Relaxed structures from a DFT study of an O vacancy holding one H in amorphous In-Ga-Zn oxide (In:Ga:Zn = 5:1:3)

They can include metastable forms and reference structures, such as a clean host or a free molecule. Learned potentials proposed many of the starting structures, and made any amorphous part.

A periodic cell (Ga8HIn40O95Zn24, charge +1), relaxed in r2SCAN:
168
Lattice="12.9606 0 0 0 12.9606 0 0 0 12.9606" pbc="T T T"
O 10.494 2.206 0.082
O 2.072 4.761 0.427
In 2.275 6.934 0.372
Zn 7.995 11.733 0.422
In 11.528 0.349 0.52
In 6.582 4.045 0.45
O 4.535 10.351 0.626
Zn 11.232 3.91 0.725
O 4.751 5.066 0.842
O 6.639 7.654 0.791
O 0.5 0.975 0.899
Ga 3.649 3.522 0.9
O 8.896 9.893 0.929
O 10.534 5.768 1.046
Zn 1.157 11.89 1.111
O 6.459 12.736 1.211
O 5.342 2.49 1.347
O 9.84 12.297 1.292
O 11.644 9.024 1.57
O 0.676 6.768 1.734
Zn 3.027 9.538 1.688
O 2.844 12.749 1.746
Ga 10.41 10.502 1.939
Zn 11.714 7.045 1.978
O 3.505 7.545 2.035
O 12.433 3.631 2.172
In 1.118 4.757 2.307
O 7.302 4.944 2.264
In 5.396 6.412 2.289
In 7.746 8.741 2.322
Zn 5.447 11.302 2.251
Zn 1.746 1.383 2.37
O 2.73 3.135 2.516
Zn 9.212 5.527 2.463
O 1.482 10.451 2.545
Zn 9.393 0.645 2.635
In 6.021 1.193 2.832
O 11.875 11.28 2.856
O 11.177 1.301 3.075
O 8.008 1.768 3.292
O 4.052 10.21 3.305
O 8.861 7.244 3.378
H 9.631 9.911 3.381
O 6.927 10.419 3.37
In 12.832 9.45 3.495
Ga 11.567 2.996 3.648
Zn 7.374 3.644 3.708
O 6.221 7.751 3.667
In 2.791 11.905 3.72
O 10.091 4.158 3.801
O 5.01 12.694 3.798
In 2.658 7.183 3.918
O 11.73 7.499 3.913
O 1.097 0.472 4.004
O 4.384 5.682 4.11
O 1.569 5.43 4.178
In 3.918 3.667 4.307
In 11.757 12.643 4.345
O 5.74 2.682 4.403
O 9.588 12.529 4.436
In 5.278 9.367 4.697
O 1.144 8.303 4.82
In 10.076 8.298 4.881
In 8.275 11.028 4.953
O 12.663 2.947 5.141
In 7.485 6.825 5.139
Zn 8.535 1.06 5.152
O 11.461 9.876 5.304
O 7.526 4.72 5.35
Ga 0.859 1.501 5.541
O 2.391 2.928 5.456
O 3.792 8.085 5.515
O 8.12 8.986 5.482
Zn 12.684 7.103 5.62
O 3.172 12.162 5.738
In 9.655 4.507 5.773
In 5.194 12.567 5.911
In 1.075 4.508 5.978
O 7.329 12.679 5.958
O 12.39 0.277 6.185
O 9.445 6.658 6.189
O 8.672 2.499 6.334
O 12.193 5.434 6.425
In 4.427 6.178 6.385
O 5.613 10.466 6.455
O 4.626 4.109 6.601
O 1.122 10.534 6.623
In 6.496 3.101 6.658
O 2.33 6.239 6.84
O 6.238 7.106 6.797
In 2.08 8.61 6.792
Ga 12.368 9.971 6.901
O 5.163 1.375 7.096
Zn 3.475 2.475 7.143
O 1.762 1.317 7.183
Zn 7.255 9.488 7.202
O 12.9 8.225 7.399
O 8.761 10.723 7.399
In 1.948 12.187 7.475
O 9.945 4.371 7.805
Zn 8.017 12.459 7.851
Zn 11.637 12.94 7.954
O 1.115 4.074 8.203
O 11.534 10.953 8.192
In 11.991 4.526 8.347
In 9.299 2.409 8.425
In 9.562 6.488 8.353
O 3.124 9.04 8.512
O 9.704 0.339 8.588
O 3.66 12.072 8.632
O 7.165 2.823 8.679
O 10.351 8.385 8.661
Ga 9.934 10.158 8.694
In 4.775 10.335 8.666
O 11.83 2.488 8.895
In 2.304 5.748 8.886
In 6.282 7.134 8.944
O 6.488 9.169 8.907
O 6.47 12.215 8.984
O 0.472 12.879 9.014
In 1.097 2.01 9.059
O 4.4 6.239 9.062
In 4.921 0.692 9.166
O 3.394 2.174 9.226
O 7.846 5.833 9.27
O 11.248 6.03 9.615
In 12.327 8.028 9.554
O 1.261 7.191 9.896
In 7.43 4.005 10.408
O 9.731 10.624 10.449
O 9.407 2.905 10.489
O 0.437 9.828 10.501
Zn 9.836 12.551 10.502
In 2.392 8.849 10.558
O 2.725 4.862 10.744
Zn 3.845 3.209 10.777
O 4.152 10.075 10.827
In 0.158 11.879 10.817
Zn 6.877 11.89 10.835
In 11.489 2.519 11.018
Ga 4.45 5.944 10.963
O 0.739 2.469 11.082
O 5.422 4.374 11.13
O 6.113 7.207 11.124
O 5.17 0.08 11.3
O 11.501 0.341 11.25
Zn 1.075 4.327 11.734
O 11.965 7.793 11.656
O 8.366 12.864 11.737
In 10.699 6.21 11.819
O 3.664 7.389 11.83
O 9.098 7.618 11.762
Zn 8.879 9.536 11.798
O 1.951 12.438 11.815
O 12.008 4.468 11.909
O 7.04 10.317 11.947
Zn 8.814 1.763 12.093
O 7.062 2.483 12.122
O 8.023 5.083 12.249
Ga 7.546 6.839 12.247
In 5.413 8.959 12.193
In 3.803 11.711 12.166
Zn 1.746 1.346 12.377
O 3.4 2.343 12.468
In 12.763 9.31 12.733
Zn 5.743 1.173 12.792
O 1.858 8.994 12.874
O 12.553 11.387 12.913

A periodic cell (Ga8HIn40O95Zn24, charge +1), relaxed in HSE06:
168
Lattice="12.9606 0 0 0 12.9606 0 0 0 12.9606" pbc="T T T"
O 10.517 2.196 0.055
In 11.527 0.327 0.439
In 6.569 4.042 0.449
O 2.073 4.777 0.433
In 2.288 6.936 0.393
Zn 8.014 11.739 0.423
O 4.517 10.357 0.596
Zn 11.258 3.901 0.725
O 6.643 7.657 0.799
O 0.472 0.957 0.899
Ga 3.645 3.518 0.904
O 4.755 5.055 0.875
O 8.902 9.91 0.944
O 10.544 5.766 1.048
Zn 1.13 11.889 1.152
O 6.473 12.736 1.214
O 5.34 2.478 1.33
O 9.877 12.313 1.296
O 11.659 9.042 1.565
O 0.687 6.759 1.742
Zn 3.023 9.546 1.689
O 2.809 12.758 1.787
Ga 10.426 10.511 1.942
Zn 11.727 7.056 1.979
O 3.504 7.546 2.055
O 12.432 3.65 2.202
Zn 5.439 11.311 2.238
In 1.122 4.76 2.306
O 7.304 4.936 2.251
In 5.395 6.413 2.297
In 7.752 8.736 2.316
Zn 1.712 1.386 2.384
O 2.721 3.139 2.513
Zn 9.213 5.533 2.468
Zn 9.415 0.672 2.637
O 1.473 10.442 2.569
In 6.012 1.199 2.821
O 11.868 11.272 2.904
O 11.154 1.352 3.158
O 7.989 1.768 3.287
O 4.053 10.23 3.295
O 6.92 10.399 3.345
O 8.85 7.254 3.382
H 9.63 9.905 3.386
In 12.824 9.452 3.517
Ga 11.573 3.04 3.692
Zn 7.33 3.65 3.704
O 6.217 7.746 3.672
In 2.786 11.912 3.726
O 10.099 4.192 3.836
O 5.029 12.7 3.795
In 2.648 7.175 3.92
O 11.722 7.513 3.916
O 1.08 0.486 4.025
O 4.382 5.672 4.11
O 1.591 5.417 4.173
In 3.899 3.667 4.297
In 11.745 12.675 4.345
O 5.708 2.685 4.381
O 9.577 12.524 4.428
In 5.261 9.362 4.674
O 1.146 8.299 4.82
In 10.069 8.294 4.883
In 8.26 11.027 4.899
Zn 8.502 1.053 5.139
In 7.481 6.846 5.148
O 12.68 2.975 5.17
O 7.495 4.739 5.339
O 11.47 9.831 5.331
O 2.402 2.94 5.472
O 3.784 8.083 5.496
O 8.128 9.005 5.474
Ga 0.845 1.513 5.556
Zn 12.68 7.122 5.628
O 3.177 12.178 5.726
In 9.58 4.505 5.779
In 5.197 12.563 5.897
O 7.328 12.642 5.944
In 1.101 4.522 5.987
O 12.373 0.29 6.183
O 9.431 6.66 6.199
O 8.616 2.497 6.334
In 4.433 6.169 6.348
O 5.589 10.457 6.425
O 12.251 5.46 6.453
O 4.638 4.111 6.611
O 1.134 10.536 6.634
In 6.479 3.103 6.673
O 2.361 6.233 6.842
O 6.225 7.085 6.793
In 2.08 8.607 6.783
Ga 12.382 9.971 6.915
O 5.174 1.36 7.094
Zn 3.484 2.471 7.147
O 1.757 1.317 7.185
Zn 7.242 9.527 7.192
O 12.923 8.236 7.416
O 8.764 10.704 7.439
In 1.955 12.196 7.461
O 9.963 4.36 7.78
Zn 8.026 12.446 7.842
Zn 11.639 12.934 7.953
O 1.134 4.077 8.209
O 11.536 10.948 8.196
In 12.007 4.526 8.331
In 9.276 2.425 8.422
In 9.58 6.479 8.358
O 3.103 9.015 8.508
O 9.702 0.367 8.577
In 4.741 10.293 8.645
O 3.662 12.04 8.613
O 7.176 2.878 8.678
O 10.373 8.367 8.677
Ga 9.947 10.138 8.708
O 11.856 2.51 8.903
In 2.32 5.749 8.881
In 6.277 7.126 8.936
O 6.447 9.154 8.877
O 6.481 12.237 8.988
O 0.491 12.877 9.011
In 1.098 2.012 9.058
O 4.404 6.247 9.083
In 4.907 0.655 9.156
O 3.409 2.146 9.231
O 7.858 5.857 9.27
O 11.257 6.013 9.609
In 12.341 8.008 9.553
O 1.266 7.175 9.894
In 7.425 4.026 10.414
O 9.414 2.914 10.475
O 0.455 9.82 10.504
O 9.731 10.616 10.453
Zn 9.839 12.542 10.483
In 2.387 8.821 10.559
O 2.73 4.863 10.732
Zn 3.84 3.208 10.777
O 4.14 10.044 10.81
In 0.187 11.867 10.801
Zn 6.886 11.885 10.832
In 11.494 2.529 11.003
Ga 4.447 5.942 10.966
O 0.735 2.463 11.078
O 5.421 4.379 11.136
O 6.119 7.224 11.125
O 11.518 0.331 11.212
O 5.162 0.067 11.298
O 11.968 7.802 11.648
Zn 1.091 4.315 11.735
O 8.38 12.864 11.735
In 10.724 6.217 11.83
O 3.667 7.379 11.847
O 9.109 7.6 11.794
Zn 8.882 9.523 11.804
O 1.962 12.435 11.802
O 12.006 4.469 11.909
O 7.039 10.305 11.942
Zn 8.82 1.774 12.067
O 7.07 2.492 12.126
In 3.799 11.685 12.112
O 7.989 5.083 12.247
Ga 7.541 6.84 12.25
In 5.414 8.962 12.183
Zn 1.736 1.332 12.382
O 3.367 2.364 12.471
In 12.771 9.308 12.726
Zn 5.78 1.153 12.785
O 1.85 8.971 12.876
O 12.565 11.378 12.896

A periodic cell (Ga8HIn40O95Zn24, charge +1), relaxed in r2SCAN:
168
Lattice="12.9606 0 0 0 12.9606 0 0 0 12.9606" pbc="T T T"
O 10.472 2.308 0.057
O 12.244 11.272 0.114
In 2.321 6.888 0.387
Zn 8.025 11.748 0.418
In 6.529 4.069 0.451
O 2.045 4.715 0.451
In 11.532 0.569 0.618
O 4.516 10.411 0.63
Zn 11.253 3.962 0.736
O 6.382 7.79 0.789
O 0.543 0.943 0.947
Ga 3.62 3.511 0.92
O 4.695 5.08 0.862
H 8.6 7.26 0.94
O 9.059 9.963 0.914
O 10.606 5.78 0.991
Zn 1.156 11.906 1.11
O 9.863 12.413 1.177
O 6.493 12.757 1.224
O 5.317 2.498 1.36
Ga 10.772 10.655 1.37
O 11.746 8.948 1.496
O 0.714 6.734 1.74
Zn 3.029 9.554 1.687
O 2.884 12.777 1.778
Zn 8.957 5.956 2.013
Zn 11.75 7.014 1.978
O 3.475 7.57 2.063
O 12.423 3.577 2.19
In 7.79 8.725 2.219
Zn 5.481 11.314 2.247
O 7.266 4.983 2.264
In 5.348 6.444 2.302
Zn 1.801 1.379 2.425
In 1.102 4.726 2.356
O 1.45 10.489 2.52
O 2.73 3.153 2.567
Zn 9.369 0.544 2.655
In 6.046 1.227 2.849
O 11.678 11.127 2.924
O 11.218 1.187 3.009
O 8.046 1.735 3.291
O 4.077 10.217 3.297
O 7.029 10.4 3.311
O 8.908 7.345 3.468
In 12.807 9.414 3.452
Ga 11.547 2.895 3.654
Zn 7.663 3.666 3.683
O 6.24 7.732 3.683
In 2.81 11.895 3.727
O 5.064 12.694 3.811
O 10.024 3.915 3.888
In 2.623 7.167 3.93
O 11.734 7.504 3.901
O 1.103 0.41 4.012
O 4.294 5.688 4.109
O 1.355 5.526 4.235
In 4.01 3.644 4.34
O 5.843 2.715 4.406
O 9.536 12.483 4.446
In 11.693 12.536 4.364
In 5.279 9.332 4.685
O 1.144 8.349 4.803
In 10.137 8.23 5.029
In 8.176 11.043 5.038
O 12.692 2.883 5.12
In 7.513 6.819 5.14
Zn 8.529 1.069 5.163
O 11.411 9.892 5.321
O 7.577 4.725 5.359
Ga 0.832 1.427 5.542
O 2.437 2.919 5.45
Zn 12.783 6.986 5.504
O 3.777 8.088 5.519
O 8.191 9.005 5.507
In 9.719 4.503 5.803
O 3.19 12.12 5.753
In 5.196 12.578 5.921
In 1.086 4.441 5.99
O 7.324 12.722 6.022
O 12.345 0.233 6.174
O 9.452 6.632 6.255
O 8.651 2.477 6.379
O 12.179 5.382 6.397
In 4.438 6.202 6.405
O 5.69 10.466 6.399
In 6.522 3.114 6.643
O 4.655 4.131 6.594
O 1.109 10.539 6.632
O 2.333 6.233 6.845
O 6.252 7.159 6.799
In 2.07 8.614 6.796
Ga 12.359 9.954 6.897
O 5.149 1.392 7.089
Zn 3.472 2.48 7.145
O 1.74 1.294 7.173
Zn 7.272 9.436 7.22
O 12.904 8.207 7.369
O 8.738 10.732 7.456
In 1.964 12.167 7.498
O 9.942 4.345 7.842
Zn 8.018 12.468 7.908
Zn 11.633 12.93 7.966
O 1.121 4.064 8.204
O 11.552 10.941 8.209
In 11.989 4.509 8.335
In 9.249 2.399 8.448
In 9.538 6.475 8.41
O 3.136 9.094 8.497
O 9.716 0.339 8.629
O 10.352 8.387 8.611
O 7.104 2.774 8.719
Ga 9.943 10.163 8.713
In 4.8 10.374 8.681
O 3.674 12.107 8.652
O 11.855 2.472 8.9
In 2.309 5.744 8.89
O 6.486 9.182 8.928
In 6.293 7.145 8.978
O 6.451 12.208 9.014
O 0.478 12.867 9.043
In 1.096 2.001 9.063
O 4.403 6.249 9.066
In 4.953 0.74 9.165
O 3.381 2.184 9.226
O 7.791 5.756 9.192
In 12.325 8.017 9.501
O 11.265 6.027 9.591
O 1.273 7.228 9.855
In 7.399 4.012 10.428
O 9.395 2.919 10.494
In 2.422 8.85 10.539
O 0.455 9.856 10.547
O 9.801 10.636 10.474
Zn 9.837 12.566 10.547
Zn 3.807 3.213 10.796
O 2.705 4.872 10.753
O 4.152 10.103 10.834
In 0.053 11.874 10.832
Zn 6.842 11.887 10.873
In 11.482 2.549 11.004
Ga 4.481 5.956 10.97
O 0.742 2.445 11.099
O 5.391 4.358 11.155
O 6.133 7.194 11.152
O 5.127 0.093 11.316
O 11.511 0.364 11.319
O 9.05 7.594 11.482
O 11.94 7.812 11.585
Zn 1.065 4.324 11.737
Zn 8.887 9.507 11.749
O 8.333 12.892 11.715
In 10.689 6.229 11.774
O 3.649 7.383 11.808
O 12.021 4.484 11.88
O 7.069 10.314 11.983
O 1.795 12.315 12.01
Zn 8.796 1.784 12.098
O 7.044 2.494 12.145
In 5.386 8.976 12.209
In 3.756 11.732 12.175
O 7.976 5.112 12.267
Zn 1.732 1.328 12.389
Ga 7.58 6.91 12.363
O 3.378 2.321 12.483
In 12.86 9.24 12.674
Zn 5.745 1.168 12.815
O 1.924 8.975 12.878

A periodic cell (Ga8HIn40O95Zn24, charge +1), relaxed in HSE06:
168
Lattice="12.9606 0 0 0 12.9606 0 0 0 12.9606" pbc="T T T"
O 10.5 2.296 0.023
O 12.257 11.277 0.148
In 6.516 4.069 0.45
O 2.05 4.732 0.447
In 2.324 6.893 0.406
Zn 8.059 11.77 0.43
In 11.542 0.54 0.528
O 4.498 10.406 0.605
Zn 11.271 3.953 0.739
O 6.398 7.756 0.746
O 0.524 0.942 0.939
Ga 3.619 3.506 0.916
O 4.697 5.066 0.89
O 9.09 10.006 0.911
O 10.605 5.777 1
H 8.655 7.348 1.039
Zn 1.15 11.907 1.128
O 9.898 12.45 1.2
O 6.503 12.761 1.214
O 5.32 2.487 1.342
Ga 10.794 10.674 1.397
O 11.765 8.959 1.505
Zn 3.022 9.557 1.693
O 0.726 6.724 1.756
O 2.857 12.778 1.811
Zn 11.763 7.019 1.991
Zn 8.966 5.949 2.052
O 3.478 7.566 2.076
O 12.422 3.604 2.216
In 7.828 8.692 2.189
Zn 5.486 11.309 2.225
In 1.112 4.722 2.343
O 7.256 4.986 2.251
In 5.351 6.445 2.299
Zn 1.768 1.378 2.435
O 2.725 3.147 2.552
O 1.442 10.482 2.551
Zn 9.404 0.621 2.656
In 6.037 1.225 2.83
O 11.654 11.105 2.983
O 11.223 1.238 3.07
O 7.057 10.372 3.227
O 8.021 1.754 3.291
O 4.084 10.231 3.29
O 8.895 7.327 3.53
In 12.797 9.41 3.481
Ga 11.559 2.941 3.694
Zn 7.558 3.676 3.686
O 6.235 7.736 3.671
In 2.801 11.891 3.726
O 5.106 12.682 3.803
O 10.046 3.956 3.922
In 2.612 7.154 3.925
O 11.722 7.515 3.919
O 1.087 0.418 4.026
O 4.306 5.68 4.108
O 1.422 5.481 4.217
In 3.979 3.647 4.322
O 5.799 2.715 4.38
O 9.529 12.496 4.428
In 11.689 12.578 4.352
In 5.254 9.312 4.666
O 1.144 8.334 4.807
In 8.157 11.05 4.919
In 7.5 6.84 5.146
In 10.123 8.226 5.054
Zn 8.492 1.061 5.155
O 12.704 2.903 5.154
O 7.535 4.74 5.356
O 11.421 9.839 5.364
Ga 0.824 1.437 5.549
O 2.44 2.923 5.455
Zn 12.766 7.022 5.542
O 3.761 8.079 5.5
O 8.194 9.057 5.497
O 3.192 12.151 5.73
In 9.633 4.501 5.805
In 5.202 12.565 5.902
In 1.102 4.453 5.989
O 7.33 12.664 6.001
O 12.34 0.232 6.169
O 9.427 6.64 6.285
O 8.591 2.472 6.381
O 12.234 5.409 6.426
In 4.428 6.179 6.359
O 5.655 10.455 6.36
O 4.651 4.12 6.596
O 1.125 10.533 6.645
In 6.495 3.115 6.659
O 2.35 6.228 6.842
O 6.223 7.119 6.776
In 2.073 8.604 6.791
Ga 12.376 9.954 6.922
O 5.162 1.366 7.088
Zn 3.48 2.466 7.139
O 1.74 1.296 7.172
Zn 7.27 9.52 7.209
O 12.927 8.215 7.398
O 8.76 10.71 7.541
In 1.966 12.179 7.469
O 9.953 4.333 7.816
Zn 8.029 12.447 7.897
Zn 11.628 12.923 7.957
O 1.133 4.065 8.202
O 11.569 10.937 8.234
In 11.998 4.505 8.314
In 9.221 2.415 8.444
In 9.556 6.463 8.421
O 3.108 9.057 8.505
O 9.714 0.37 8.62
O 3.667 12.064 8.626
O 7.116 2.842 8.714
O 10.378 8.365 8.657
In 4.756 10.326 8.672
Ga 9.974 10.139 8.761
O 11.879 2.494 8.908
In 2.313 5.743 8.878
In 6.274 7.135 8.935
O 6.435 9.164 8.878
O 6.458 12.226 9.017
O 0.502 12.873 9.028
In 1.098 2.008 9.057
O 4.397 6.244 9.063
In 4.925 0.688 9.153
O 3.394 2.15 9.228
O 7.807 5.801 9.222
In 12.335 7.978 9.512
O 11.268 5.998 9.595
O 1.274 7.205 9.862
In 7.393 4.037 10.431
O 9.399 2.934 10.479
O 9.835 10.628 10.512
Zn 9.846 12.558 10.531
In 2.409 8.82 10.552
O 0.467 9.855 10.572
O 2.708 4.866 10.73
Zn 3.81 3.212 10.787
O 4.132 10.075 10.825
In 0.093 11.871 10.795
Zn 6.852 11.883 10.873
In 11.488 2.567 10.988
Ga 4.465 5.958 10.954
O 0.74 2.442 11.088
O 6.108 7.218 11.107
O 5.39 4.373 11.153
O 5.112 0.077 11.313
O 11.542 0.348 11.279
O 9.062 7.588 11.566
O 11.957 7.806 11.59
Zn 1.078 4.317 11.733
O 8.35 12.895 11.713
In 10.707 6.237 11.803
O 3.638 7.369 11.818
Zn 8.909 9.514 11.796
O 12.02 4.486 11.885
O 7.065 10.301 11.975
O 1.806 12.311 12.003
Zn 8.801 1.799 12.069
O 7.051 2.512 12.142
In 3.751 11.705 12.136
In 5.389 8.978 12.199
O 7.94 5.125 12.275
Ga 7.533 6.908 12.308
Zn 1.727 1.325 12.387
O 3.36 2.337 12.478
In 12.851 9.248 12.677
Zn 5.774 1.156 12.799
O 1.904 8.956 12.886
